Relaxed structures from a DFT study of interstitial H near the interface of amorphous Al2O3 on β-Ga2O3(-201)

They can include metastable forms and reference structures, such as a clean host or a free molecule. Learned potentials proposed many of the starting structures, and made any amorphous part.

A periodic cell (Al48Ga60HO162, charge +1), relaxed in r2SCAN:
271
Lattice="10.5862 0 0 0.3246 10.5813 0 0 0 25.3893" pbc="T T T"
Al 0.455 9.946 0.019
Ga 5.966 8.681 0.122
Ga 3.668 6.673 0.198
Ga 9.879 2.264 0.339
Ga 7.826 0.143 0.407
Ga 1.67 4.256 0.415
O 3.357 4.873 0.827
O 5.432 6.946 0.808
O 0.979 2.7 1.109
O 0.379 5.528 1.071
O 7.59 9.085 1.052
O 4.756 9.963 1.108
O 9.587 0.478 1.183
O 3.874 1.928 1.247
O 6.182 4.022 1.175
O 8.369 6.136 1.161
O 6.646 1.429 1.267
O 2.61 7.698 1.289
O 10.479 8.5 1.305
O 1.845 10.445 1.316
O 8.794 3.387 1.402
Ga 4.329 3.765 2.048
Ga 6.439 5.882 2.033
Ga 2.077 1.617 2.235
Ga 1.021 7.196 2.217
Ga 8.68 8.024 2.18
Ga 3.202 9.29 2.155
Ga 5.076 0.776 2.404
Ga 7.272 2.884 2.471
Ga 9.356 4.953 2.462
Ga 10.842 10.121 2.622
O 2.781 3.234 3.213
O 4.902 5.291 3.17
O 7.111 7.352 3.169
O 3.319 0.403 3.304
O 5.521 2.5 3.339
O 9.879 6.715 3.253
O 7.646 4.632 3.363
O 2.041 6.051 3.419
O 4.285 8.217 3.419
O 1.49 8.841 3.401
O 0.632 1.084 3.497
O 9.269 9.434 3.459
O 6.455 10.257 3.533
O 8.316 1.758 3.616
O 10.479 3.928 3.57
Ga 3.751 6.541 3.917
Ga 1.6 4.378 4.031
Ga 5.989 8.534 4.027
Ga 7.809 0.078 4.163
Ga 10 2.255 4.161
H 3.989 4.159 4.979
Ga 9.757 6.889 5.121
Ga 3.186 0.52 5.154
Ga 5.542 2.484 5.173
Ga 7.568 4.778 5.209
Ga 1.38 8.956 5.238
O 9.276 5.21 5.728
O 0.858 7.274 5.725
O 3.07 9.425 5.748
O 4.895 0.912 5.753
O 7.128 3.081 5.782
O 4.304 3.793 5.822
O 3.679 6.557 5.848
O 1.543 4.474 5.916
O 8.615 8.06 5.944
O 5.864 8.693 5.914
O 7.692 0.255 6.005
O 2.07 1.715 5.983
O 9.889 2.39 6.011
O 6.417 5.959 5.964
O 10.793 10.165 5.977
Ga 1.91 6.23 6.93
Ga 0.504 1.113 6.993
Ga 8.138 2.011 7.048
Ga 2.602 3.232 7.047
Ga 10.275 4.145 6.997
Ga 4.886 5.46 7.02
Ga 7.081 7.492 6.968
Ga 4.106 8.371 6.951
Ga 9.248 9.579 6.998
Ga 6.277 10.455 7.008
O 2.545 7.76 7.944
O 9.333 0.765 8.016
O 6.557 1.44 8.007
O 0.909 2.902 8.012
O 8.741 3.568 8.031
O 3.147 4.984 7.952
O 0.375 5.65 7.99
O 5.285 7.137 7.993
O 7.477 9.218 8.002
O 4.726 9.886 7.997
O 1.561 0.05 8.207
O 3.755 2.191 8.158
O 5.902 4.298 8.171
O 8.106 6.411 8.207
O 10.296 8.505 8.208
Ga 3.251 0.512 8.766
Ga 5.422 2.635 8.808
Ga 7.581 4.759 8.812
Ga 9.8 6.836 8.799
Ga 1.403 8.946 8.778
Ga 9.203 0.909 9.882
Ga 0.785 3.048 9.885
Ga 2.987 5.152 9.854
Ga 5.176 7.266 9.874
Ga 7.357 9.364 9.875
O 0.32 1.351 10.399
O 2.507 3.461 10.37
O 4.687 5.578 10.401
O 6.877 7.678 10.415
O 9.055 9.799 10.407
O 5.865 0 10.599
O 3.131 0.652 10.616
O 8.038 2.119 10.621
O 10.209 4.252 10.62
O 1.831 6.345 10.635
O 4.002 8.455 10.607
O 1.265 9.091 10.629
O 5.299 2.776 10.652
O 7.467 4.892 10.667
O 9.675 6.99 10.656
Ga 1.359 0.282 11.634
Ga 4.646 9.995 11.629
Ga 6.487 1.531 11.654
Ga 3.535 2.416 11.664
Ga 8.666 3.662 11.664
Ga 5.702 4.535 11.713
Ga 0.263 5.772 11.686
Ga 7.895 6.633 11.718
Ga 2.457 7.877 11.661
Ga 10.091 8.736 11.669
O 1.985 1.821 12.626
O 4.125 3.967 12.65
O 10.71 10.289 12.623
O 4.736 1.176 12.708
O 6.931 3.299 12.731
O 6.319 6.076 12.693
O 8.532 8.178 12.66
O 2.881 9.619 12.662
O 7.53 0.444 12.824
O 9.722 2.579 12.819
O 1.308 4.679 12.831
O 9.117 5.416 12.766
O 0.693 7.534 12.775
O 5.691 8.912 12.817
O 3.469 6.846 12.928
Ga 9.224 0.904 13.355
Ga 0.823 3.009 13.397
Ga 7.371 9.354 13.419
Ga 2.968 5.158 13.458
Ga 5.16 7.28 13.468
Al 2.794 9.739 14.437
Al 4.67 1.212 14.519
Al 6.887 3.383 14.536
Al 9.137 5.498 14.598
Al 0.565 7.645 14.6
O 4.455 10.152 14.93
O 6.3 1.759 14.988
O 1.298 0.258 15.136
O 8.548 3.874 15.065
O 0.191 5.974 15.103
O 9.086 0.988 15.185
O 0.741 2.929 15.22
O 5.666 4.535 15.199
O 2.168 8.24 15.151
O 3.526 2.314 15.347
O 2.882 5.055 15.262
O 8.01 6.682 15.305
O 5.331 7.378 15.308
O 7.264 9.495 15.254
O 9.987 8.76 15.39
Al 6.432 6.075 15.919
Al 1.857 1.723 16.01
Al 7.304 0.68 16.115
Al 4.064 3.9 16.095
Al 9.639 2.738 16.214
Al 5.56 9.059 16.165
Al 10.498 10.359 16.174
Al 1.356 5.157 16.444
Al 8.459 8.299 16.424
Al 2.342 8.313 16.962
O 5.643 0.136 17.055
O 0.109 1.381 17.121
O 7.968 2.261 17.061
O 10.471 4.181 17.182
O 8.722 10.205 17.233
O 1.502 6.786 17.337
O 6.744 8.081 17.332
O 3.95 9.054 17.255
O 2.644 4.17 17.424
O 6.931 5.247 17.387
O 1.04 9.463 17.446
O 2.607 1.042 17.545
O 5.091 3.517 17.659
O 9.307 7.192 17.697
Al 4.094 0.147 17.917
Al 6.97 3.405 18.088
Al 1.079 0.432 18.283
Al 8.208 5.941 18.359
Al 3.806 4.113 18.719
Al 0.323 7.42 18.683
Al 7.785 0.537 18.817
Al 10.21 4.101 18.915
O 8.458 4.252 18.986
Al 6.62 8.267 19.108
O 6.617 1.913 19.166
O 10.697 5.745 19.551
O 2.098 7.904 19.621
O 4.364 0.44 19.669
O 4.17 5.557 19.661
O 7.475 6.802 19.716
O 4.918 8.335 19.716
O 7.534 9.631 19.704
O 9.132 0.685 19.894
O 0.457 2.868 19.856
O 10.293 8.583 19.919
O 1.159 0.171 19.954
O 3.485 2.936 20
Al 3.601 7.171 20.112
Al 5.21 2.062 20.281
Al 1.935 3.063 20.813
Al 1.224 9.102 20.843
Al 4.404 9.708 20.794
Al 10.52 1.273 20.896
Al 9.048 9.601 20.858
O 5.812 3.716 20.976
Al 5.025 5.295 21.337
Al 0.323 5.819 21.298
Al 7.981 6.491 21.388
O 1.66 4.655 21.665
O 9.238 5.237 21.84
O 4.077 6.857 21.804
O 2.904 9.424 21.769
O 8.634 8.03 21.919
O 10.592 10.239 21.924
O 5.389 1.474 21.985
O 1.567 1.82 21.952
O 0.898 7.321 21.999
O 6.403 6.237 22.075
O 5.526 9.315 22.096
O 9.489 2.209 22.239
O 8.133 10.539 22.327
Al 6.149 0.066 22.748
Al 5.604 3.137 22.763
O 4.287 4.411 22.773
Al 5.476 7.635 22.822
Al 8.889 3.738 22.894
Al 9.253 0.646 23.206
Al 2.643 4.76 23.161
O 7.191 3.708 23.499
Al 3.097 9.407 23.554
Al 1.734 1.717 23.671
Al 0.965 7.372 23.728
Al 8.614 8.298 23.663
O 6.909 7.959 24
O 3.049 0.529 24.107
O 2.056 3.405 24.149
O 2.173 6.124 24.221
O 9.852 7.048 24.239
O 4.258 8.148 24.199
O 1.52 8.95 24.267
O 0.234 1.033 24.367
O 5.267 2.425 24.418
O 9.752 4.143 24.417
O 9.402 9.731 24.41
O 6.193 10.498 24.51
O 8.253 1.674 24.682
Al 4.483 0.979 25.141
Al 6.822 2.885 25.142
Al 9.566 5.664 25.288

A periodic cell (Al48Ga60HO162, charge +1), relaxed in r2SCAN:
271
Lattice="10.5862 0 0 0.3246 10.5813 0 0 0 25.3893" pbc="T T T"
Al 0.448 9.948 0.015
Ga 5.958 8.695 0.108
Ga 3.65 6.678 0.188
Ga 9.865 2.267 0.332
Ga 7.82 0.148 0.411
Ga 1.68 4.244 0.446
O 5.42 6.943 0.788
O 3.366 4.879 0.874
O 7.587 9.086 1.041
O 0.962 2.684 1.096
O 0.376 5.518 1.075
O 8.369 6.114 1.132
O 4.755 9.959 1.098
O 9.581 0.475 1.18
O 3.87 1.904 1.229
O 6.154 4.056 1.194
O 6.639 1.451 1.28
O 2.596 7.693 1.291
O 10.465 8.497 1.309
O 1.834 10.437 1.311
O 8.763 3.393 1.393
Ga 6.542 5.91 1.882
Ga 4.312 3.674 2.007
Ga 3.195 9.294 2.14
Ga 2.046 1.601 2.237
Ga 1.004 7.19 2.221
Ga 8.683 8.057 2.197
Ga 5.064 0.775 2.42
Ga 7.264 2.884 2.509
Ga 9.369 4.934 2.481
Ga 10.831 10.114 2.626
O 2.759 3.214 3.145
O 7.098 7.346 3.114
O 4.876 5.381 3.233
O 9.86 6.709 3.248
O 3.309 0.395 3.291
O 5.484 2.554 3.348
O 7.633 4.632 3.38
O 2.023 6.025 3.409
O 4.277 8.221 3.395
O 1.475 8.825 3.408
O 0.623 1.068 3.496
O 9.253 9.445 3.464
O 6.455 10.246 3.508
O 8.327 1.753 3.605
O 10.511 3.912 3.563
H 5.371 5.074 4.006
Ga 3.617 6.65 4.02
Ga 5.988 8.521 4.01
Ga 1.651 4.341 4.074
Ga 7.789 0.094 4.175
Ga 10.008 2.251 4.171
Ga 9.755 6.88 5.13
Ga 3.181 0.507 5.155
Ga 5.385 2.601 5.233
Ga 7.61 4.726 5.258
Ga 1.356 8.964 5.255
O 4.893 0.917 5.711
O 9.3 5.194 5.727
O 0.856 7.269 5.726
O 3.061 9.41 5.734
O 7.09 3.042 5.753
O 4.238 3.844 5.915
O 1.504 4.481 5.932
O 6.387 5.92 5.897
O 3.644 6.613 5.883
O 8.594 8.042 5.934
O 5.854 8.678 5.887
O 7.68 0.243 6.007
O 2.059 1.712 5.957
O 9.873 2.383 6.009
O 10.773 10.171 5.979
Ga 7.042 7.468 6.949
Ga 0.503 1.128 7.001
Ga 8.111 2.005 7.043
Ga 2.683 3.245 6.975
Ga 10.3 4.127 7.009
Ga 4.851 5.365 6.974
Ga 1.885 6.23 6.98
Ga 4.086 8.35 6.962
Ga 9.223 9.574 6.999
Ga 6.256 10.462 6.99
O 9.316 0.764 8.015
O 6.54 1.429 8.007
O 0.926 2.892 7.999
O 8.729 3.566 8.01
O 3.111 5.012 7.983
O 0.347 5.652 8.009
O 5.278 7.102 7.966
O 2.52 7.773 7.964
O 7.453 9.208 7.989
O 4.711 9.878 7.978
O 1.548 0.046 8.202
O 3.735 2.175 8.185
O 5.904 4.295 8.2
O 8.083 6.397 8.184
O 10.272 8.503 8.203
Ga 3.238 0.499 8.769
Ga 5.405 2.63 8.806
Ga 7.578 4.747 8.821
Ga 9.766 6.837 8.799
Ga 1.375 8.953 8.785
Ga 5.173 7.243 9.849
Ga 9.196 0.901 9.879
Ga 0.791 3.035 9.868
Ga 2.981 5.142 9.866
Ga 7.347 9.353 9.862
O 0.315 1.341 10.399
O 2.5 3.453 10.392
O 4.68 5.57 10.418
O 6.87 7.666 10.407
O 9.044 9.79 10.405
O 3.122 0.631 10.621
O 8.033 2.111 10.622
O 10.21 4.234 10.619
O 1.823 6.335 10.648
O 4.003 8.434 10.601
O 1.252 9.083 10.634
O 6.183 10.568 10.598
O 5.293 2.765 10.657
O 7.47 4.886 10.675
O 9.662 6.98 10.656
Ga 1.353 0.272 11.635
Ga 6.481 1.521 11.649
Ga 4.641 9.976 11.622
Ga 3.532 2.404 11.669
Ga 8.666 3.651 11.663
Ga 5.697 4.523 11.716
Ga 0.257 5.758 11.683
Ga 7.888 6.624 11.717
Ga 2.454 7.865 11.658
Ga 10.082 8.727 11.671
O 1.984 1.804 12.635
O 10.703 10.28 12.626
O 4.733 1.163 12.709
O 6.929 3.29 12.733
O 4.124 3.953 12.662
O 6.319 6.064 12.701
O 8.524 8.168 12.661
O 2.877 9.603 12.661
O 7.522 0.438 12.827
O 9.716 2.571 12.825
O 1.3 4.67 12.84
O 9.117 5.406 12.769
O 0.683 7.526 12.777
O 5.683 8.902 12.819
O 3.462 6.837 12.935
Ga 9.217 0.895 13.354
Ga 0.821 2.997 13.395
Ga 7.363 9.346 13.416
Ga 2.963 5.147 13.459
Ga 5.155 7.268 13.466
Al 2.793 9.728 14.434
Al 4.668 1.204 14.517
Al 6.885 3.374 14.534
Al 9.138 5.486 14.598
Al 0.562 7.635 14.596
O 4.452 10.144 14.935
O 6.298 1.751 14.994
O 1.296 0.243 15.141
O 8.543 3.863 15.074
O 0.19 5.966 15.109
O 9.083 0.979 15.187
O 0.738 2.915 15.221
O 5.664 4.524 15.203
O 2.167 8.229 15.152
O 2.879 5.045 15.265
O 8.011 6.671 15.31
O 5.33 7.369 15.309
O 7.262 9.486 15.253
O 3.526 2.304 15.35
O 9.987 8.75 15.391
Al 6.431 6.065 15.917
Al 1.858 1.712 16.008
Al 7.306 0.667 16.111
Al 4.063 3.891 16.096
Al 9.64 2.725 16.215
Al 5.56 9.049 16.164
Al 10.497 10.348 16.173
Al 1.357 5.15 16.444
Al 8.459 8.289 16.421
Al 2.344 8.304 16.958
O 5.647 0.126 17.062
O 0.108 1.369 17.123
O 7.971 2.242 17.076
O 10.473 4.171 17.183
O 8.724 10.192 17.231
O 1.506 6.778 17.343
O 6.746 8.073 17.333
O 3.95 9.046 17.259
O 2.644 4.165 17.43
O 6.928 5.239 17.389
O 2.607 1.033 17.546
O 1.039 9.449 17.452
O 5.09 3.508 17.664
O 9.308 7.186 17.699
Al 4.096 0.141 17.918
Al 6.97 3.399 18.089
Al 1.08 0.42 18.28
Al 8.205 5.937 18.356
Al 3.807 4.108 18.721
Al 0.324 7.417 18.68
Al 7.787 0.541 18.807
Al 10.211 4.099 18.915
O 8.459 4.25 18.988
Al 6.623 8.266 19.105
O 6.617 1.914 19.177
O 10.702 5.74 19.554
O 2.101 7.902 19.628
O 4.365 0.439 19.672
O 4.173 5.552 19.667
O 7.476 6.8 19.716
O 4.922 8.331 19.719
O 7.537 9.631 19.702
O 9.133 0.682 19.89
O 0.456 2.869 19.863
O 10.296 8.577 19.921
O 1.161 0.172 19.954
O 3.489 2.937 20.009
Al 3.604 7.167 20.112
Al 5.211 2.062 20.288
Al 1.936 3.061 20.817
Al 1.227 9.102 20.839
Al 4.404 9.705 20.792
Al 10.52 1.272 20.891
Al 9.049 9.598 20.851
O 5.816 3.716 20.99
Al 5.027 5.294 21.341
Al 0.325 5.815 21.299
Al 7.983 6.488 21.385
O 1.661 4.651 21.677
O 9.239 5.234 21.845
O 4.079 6.856 21.807
O 2.904 9.425 21.769
O 8.637 8.025 21.921
O 10.595 10.236 21.921
O 5.39 1.478 21.996
O 1.567 1.824 21.961
O 0.902 7.313 22.005
O 6.405 6.237 22.077
O 5.526 9.315 22.098
O 9.485 2.203 22.238
O 8.137 10.535 22.323
Al 6.154 0.065 22.741
Al 5.61 3.141 22.774
O 4.293 4.415 22.787
Al 5.476 7.635 22.818
Al 8.889 3.732 22.89
Al 9.258 0.636 23.199
Al 2.646 4.755 23.168
O 7.197 3.715 23.516
Al 3.093 9.411 23.55
Al 1.733 1.721 23.679
Al 0.969 7.37 23.731
Al 8.616 8.292 23.663
O 6.908 7.956 24.001
O 3.049 0.53 24.106
O 2.071 3.406 24.171
O 2.185 6.124 24.234
O 9.857 7.038 24.243
O 4.257 8.155 24.199
O 1.52 8.948 24.271
O 0.231 1.029 24.363
O 5.275 2.432 24.433
O 9.761 4.121 24.414
O 9.403 9.725 24.406
O 6.202 10.502 24.506
O 8.247 1.668 24.684
Al 4.488 0.972 25.131
Al 6.833 2.883 25.157
Al 9.58 5.644 25.278

A periodic cell (Al48Ga60HO162, charge +1), relaxed in r2SCAN:
271
Lattice="10.5862 0 0 0.3246 10.5813 0 0 0 25.3893" pbc="T T T"
Al 0.45 9.958 0.032
Ga 3.596 6.689 0.144
Ga 5.93 8.741 0.06
Ga 7.831 0.134 0.42
Ga 9.854 2.283 0.361
Ga 1.678 4.237 0.448
O 5.381 6.978 0.655
O 3.366 4.868 0.808
O 7.567 9.068 1.032
O 0.966 2.684 1.106
O 6.266 4.017 1.137
O 0.36 5.511 1.083
O 4.739 9.967 1.092
O 9.577 0.481 1.193
O 3.878 1.929 1.249
O 8.343 6.118 1.163
O 6.63 1.407 1.268
O 2.588 7.703 1.281
O 10.472 8.494 1.317
O 1.835 10.437 1.323
O 8.839 3.393 1.548
Ga 6.368 5.902 1.751
Ga 4.306 3.759 2.094
Ga 2.063 1.602 2.245
Ga 8.689 8.035 2.166
Ga 3.208 9.279 2.165
Ga 1.046 7.206 2.275
Ga 5.061 0.771 2.415
Ga 7.263 2.821 2.44
Ga 9.477 4.95 2.49
Ga 10.834 10.113 2.64
O 4.977 5.327 3.033
O 7.1 7.277 3.122
O 2.773 3.205 3.181
O 3.322 0.386 3.3
O 5.537 2.549 3.328
O 9.91 6.723 3.271
O 2.099 6.016 3.421
O 4.309 8.172 3.383
O 1.491 8.834 3.414
O 9.239 9.444 3.446
O 0.622 1.075 3.495
O 6.464 10.226 3.498
O 8.314 1.779 3.633
O 10.555 3.93 3.625
O 7.775 4.851 3.572
H 7.482 5.838 3.562
Ga 3.818 6.48 3.939
Ga 5.996 8.508 4.019
Ga 1.694 4.355 4.115
Ga 7.789 0.096 4.177
Ga 10.017 2.262 4.179
Ga 3.228 0.516 5.168
Ga 5.412 2.642 5.198
Ga 9.808 6.872 5.161
Ga 1.42 8.947 5.264
Ga 7.673 4.695 5.487
O 4.942 0.944 5.699
O 0.909 7.259 5.738
O 3.115 9.415 5.731
O 7.12 3.007 5.774
O 9.38 5.198 5.806
O 3.722 6.59 5.848
O 4.267 3.84 5.935
O 8.637 8.034 5.946
O 5.899 8.683 5.892
O 7.718 0.231 6.013
O 2.097 1.71 5.969
O 9.905 2.37 6.023
O 1.551 4.477 5.969
O 6.464 5.941 5.979
O 10.822 10.152 5.984
Ga 4.137 8.34 6.94
Ga 0.543 1.115 7
Ga 2.733 3.237 6.993
Ga 4.885 5.377 6.967
Ga 1.945 6.221 6.978
Ga 7.087 7.485 6.994
Ga 9.27 9.563 7.001
Ga 6.288 10.473 6.987
Ga 8.153 1.98 7.062
Ga 10.367 4.119 7.054
O 2.569 7.773 7.949
O 9.357 0.751 8.024
O 6.582 1.417 8.028
O 0.963 2.877 8.019
O 8.749 3.574 8.002
O 3.159 5.013 7.996
O 5.311 7.117 7.984
O 7.491 9.209 7.997
O 4.748 9.882 7.968
O 0.418 5.647 8.051
O 1.586 0.041 8.209
O 3.773 2.169 8.201
O 5.943 4.297 8.203
O 8.133 6.4 8.219
O 10.315 8.495 8.211
Ga 3.277 0.491 8.775
Ga 5.445 2.631 8.809
Ga 7.61 4.752 8.845
Ga 9.822 6.829 8.816
Ga 1.421 8.944 8.784
Ga 9.224 0.896 9.889
Ga 0.82 3.032 9.887
Ga 3.008 5.147 9.872
Ga 5.194 7.249 9.858
Ga 7.371 9.354 9.868
O 0.34 1.339 10.41
O 2.528 3.457 10.401
O 4.706 5.574 10.43
O 6.891 7.669 10.421
O 9.067 9.788 10.413
O 3.146 0.632 10.626
O 8.061 2.111 10.626
O 10.232 4.233 10.626
O 4.022 8.441 10.606
O 1.278 9.082 10.635
O 6.206 10.569 10.602
O 5.321 2.768 10.661
O 7.494 4.887 10.692
O 1.848 6.336 10.656
O 9.689 6.981 10.671
Ga 1.377 0.27 11.639
Ga 6.504 1.522 11.65
Ga 4.663 9.98 11.627
Ga 3.556 2.404 11.671
Ga 8.689 3.65 11.674
Ga 5.718 4.524 11.723
Ga 0.28 5.76 11.692
Ga 7.91 6.625 11.727
Ga 2.475 7.867 11.663
Ga 10.106 8.725 11.675
O 2.006 1.805 12.64
O 10.725 10.279 12.631
O 4.752 1.163 12.71
O 6.949 3.287 12.738
O 4.146 3.953 12.67
O 6.341 6.063 12.712
O 8.547 8.169 12.671
O 2.895 9.604 12.666
O 7.542 0.439 12.829
O 9.738 2.57 12.832
O 1.321 4.67 12.845
O 9.136 5.404 12.777
O 0.704 7.526 12.782
O 5.702 8.905 12.823
O 3.482 6.84 12.937
Ga 9.238 0.894 13.356
Ga 0.843 2.997 13.4
Ga 7.383 9.348 13.416
Ga 2.984 5.149 13.46
Ga 5.174 7.271 13.466
Al 2.799 9.731 14.438
Al 4.677 1.205 14.516
Al 6.893 3.373 14.536
Al 9.145 5.486 14.604
Al 0.569 7.637 14.598
O 4.46 10.147 14.936
O 6.305 1.752 14.995
O 1.302 0.25 15.14
O 8.549 3.864 15.078
O 0.196 5.968 15.111
O 9.088 0.982 15.188
O 0.748 2.926 15.226
O 5.67 4.522 15.201
O 2.171 8.233 15.153
O 3.533 2.306 15.346
O 2.89 5.053 15.266
O 8.015 6.672 15.31
O 5.336 7.37 15.309
O 7.27 9.488 15.253
O 9.991 8.753 15.391
Al 6.434 6.064 15.912
Al 1.864 1.719 16.005
Al 7.311 0.668 16.109
Al 4.066 3.894 16.091
Al 9.643 2.728 16.217
Al 5.565 9.05 16.16
Al 10.499 10.351 16.174
Al 1.356 5.149 16.44
Al 8.46 8.294 16.419
Al 2.344 8.304 16.958
O 5.652 0.127 17.059
O 0.108 1.373 17.122
O 7.971 2.243 17.081
O 10.465 4.177 17.183
O 8.727 10.196 17.232
O 1.504 6.779 17.343
O 6.747 8.079 17.331
O 3.95 9.048 17.252
O 2.632 4.156 17.42
O 6.922 5.244 17.388
O 1.041 9.452 17.449
O 2.608 1.037 17.54
O 5.083 3.515 17.662
O 9.303 7.191 17.697
Al 4.096 0.142 17.902
Al 6.964 3.405 18.088
Al 1.083 0.426 18.274
Al 8.197 5.947 18.357
Al 3.792 4.112 18.713
Al 0.316 7.428 18.674
Al 7.778 0.551 18.8
Al 10.198 4.109 18.912
O 8.447 4.259 18.991
Al 6.614 8.276 19.101
O 6.606 1.921 19.17
O 4.15 5.561 19.65
O 10.684 5.752 19.55
O 2.086 7.916 19.618
O 4.352 0.447 19.654
O 7.464 6.809 19.715
O 4.907 8.339 19.702
O 7.525 9.642 19.699
O 1.143 0.185 19.948
O 9.112 0.694 19.898
O 0.436 2.878 19.862
O 10.283 8.593 19.911
O 3.465 2.94 19.997
Al 3.589 7.177 20.092
Al 5.189 2.066 20.263
Al 1.917 3.072 20.81
Al 1.212 9.115 20.83
Al 9.036 9.61 20.844
Al 4.387 9.715 20.774
Al 10.505 1.284 20.886
O 5.782 3.726 20.963
Al 5.003 5.307 21.325
Al 0.304 5.829 21.293
Al 7.964 6.498 21.386
O 1.637 4.664 21.666
O 4.059 6.868 21.787
O 2.887 9.445 21.753
O 9.223 5.244 21.853
O 8.629 8.035 21.91
O 10.583 10.246 21.921
O 5.37 1.481 21.97
O 1.548 1.834 21.954
O 0.879 7.33 21.996
O 6.383 6.246 22.071
O 5.519 9.326 22.065
O 9.475 2.214 22.247
O 8.125 10.542 22.338
Al 6.133 0.074 22.726
Al 5.568 3.144 22.736
O 4.26 4.423 22.765
Al 5.449 7.654 22.797
Al 8.866 3.74 22.891
Al 9.256 0.645 23.201
Al 2.617 4.769 23.158
O 7.161 3.699 23.465
Al 3.062 9.44 23.533
Al 8.596 8.318 23.649
Al 1.701 1.738 23.673
Al 0.939 7.393 23.721
O 6.889 7.991 23.967
O 3.016 0.553 24.105
O 2.016 3.427 24.152
O 2.156 6.147 24.211
O 9.831 7.055 24.244
O 4.223 8.193 24.155
O 1.494 8.968 24.261
O 0.209 1.042 24.371
O 5.229 2.439 24.402
O 9.386 9.743 24.419
O 9.683 4.128 24.453
O 6.162 10.522 24.488
O 8.236 1.702 24.72
Al 4.451 0.992 25.136
Al 6.793 2.877 25.087
Al 9.55 5.67 25.292
